Relaxed structures: Im-3m W(111) on P63/mmc CuS(0001)

3 cells of W(111) on 4 of CuS(0001), with [11-2] along [11-20]; the film is strained by −2.9% and −2.9% in the plane and +2.8% along its normal. The learned potential PET-MAD placed the film on the substrate, for up to three pairs of terminations. DFT then relaxed up to 6 Å on each side of the interface, with the rest of the substrate held and the rest of the film rigid, and the same atoms of each slab alone.

The strained slab of Im-3m W(111) alone (W39), relaxed in r2SCAN+rVV10:
39
Lattice="7.5099 0 0 -3.755 6.5038 0 0 0 24" pbc="T T F"
W 1.663 1.058 6.595
W 5.418 3.226 6.595
W 1.663 5.394 6.595
W 4.168 1.061 7.372
W 0.413 3.228 7.372
W 4.168 5.396 7.372
W 6.672 1.062 8.162
W 2.917 3.229 8.162
W -0.838 5.397 8.162
W 1.666 1.062 9.172
W 5.421 3.23 9.172
W 1.666 5.398 9.172
W 4.169 1.062 10.093
W 0.414 3.23 10.093
W 4.169 5.398 10.093
W 6.674 1.064 11.047
W 2.919 3.232 11.047
W -0.836 5.4 11.047
W 1.667 1.064 11.999
W 5.422 3.232 11.999
W 1.667 5.4 11.999
W 4.17 1.064 12.937
W 0.415 3.232 12.937
W 4.17 5.399 12.937
W 6.674 1.064 13.876
W 2.919 3.232 13.876
W -0.836 5.399 13.876
W 1.667 1.063 14.819
W 5.422 3.231 14.819
W 1.667 5.399 14.819
W 4.171 1.062 15.779
W 0.416 3.23 15.779
W 4.171 5.398 15.779
W 6.676 1.063 16.628
W 2.921 3.231 16.628
W -0.834 5.399 16.628
W 1.667 1.065 17.395
W 5.422 3.232 17.395
W 1.667 5.401 17.395

The interface (Cu24S24W39), relaxed in r2SCAN+rVV10:
87
Lattice="7.5099 0 0 -3.755 6.5038 0 0 0 40.32" pbc="T T F"
Cu -0.025 2.156 7.095
Cu 3.73 2.156 7.095
Cu -1.903 5.407 7.095
Cu 1.852 5.407 7.095
S 1.853 3.238 7.293
S 5.609 3.238 7.293
S -0.024 6.49 7.293
S 3.731 6.49 7.293
S 3.732 0.001 9.479
S 7.487 0.001 9.479
S 1.854 3.253 9.479
S 5.609 3.253 9.479
Cu 1.853 1.084 10.167
Cu 5.608 1.084 10.167
Cu -0.024 4.336 10.167
Cu 3.731 4.336 10.167
S 1.878 1.084 12.475
S 5.632 1.084 12.475
Cu 0 2.168 12.475
Cu 3.755 2.168 12.475
S 0 4.336 12.475
S 3.755 4.336 12.475
Cu -1.877 5.42 12.475
Cu 1.878 5.42 12.475
Cu 1.878 1.084 14.798
Cu 5.632 1.084 14.798
Cu 0 4.336 14.798
Cu 3.755 4.336 14.798
S 0 0 15.493
S 3.755 0 15.493
S -1.878 3.252 15.493
S 1.877 3.252 15.493
S 0.047 0.023 17.602
S 3.78 0.07 17.627
S 5.618 3.249 17.605
S 1.85 3.313 17.605
Cu -0.002 2.202 18.15
Cu -1.8 5.436 18.176
Cu 1.886 5.492 18.241
Cu 3.705 2.246 18.333
Cu 3.844 4.663 19.625
S -0.049 1.95 20.333
S -1.587 4.829 20.641
S 3.244 1.968 20.671
S 1.982 5.617 20.654
Cu 1.029 0.034 21.392
Cu 5.274 1.923 21.394
Cu 1.006 3.865 21.446
W 3.68 4.096 22.257
W -0.078 6.307 22.254
W -0.067 1.941 22.578
W -1.352 4.158 23.131
W 2.409 6.24 23.134
W 2.475 1.951 23.15
W 4.948 1.95 24.124
W 1.174 4.112 24.134
W -2.579 6.294 24.122
W 3.686 4.119 25.009
W -0.071 6.287 25.005
W -0.071 1.952 25.14
W 2.449 1.952 26.012
W -1.33 4.134 26.01
W 2.425 6.275 26.011
W 4.929 1.953 26.934
W 1.186 4.129 26.936
W -2.57 6.282 26.935
W -0.07 1.954 27.892
W 3.685 4.122 27.892
W -0.07 6.29 27.892
W 2.434 1.954 28.83
W -1.321 4.122 28.83
W 2.434 6.29 28.83
W 4.937 1.954 29.77
W 1.183 4.122 29.77
W -2.572 6.29 29.77
W -0.069 1.953 30.712
W 3.686 4.121 30.712
W -0.069 6.289 30.712
W 2.435 1.952 31.673
W -1.32 4.12 31.673
W 2.435 6.288 31.673
W 4.94 1.953 32.522
W 1.185 4.121 32.522
W -2.57 6.289 32.522
W -0.07 1.955 33.289
W 3.685 4.122 33.289
W -0.069 6.29 33.289
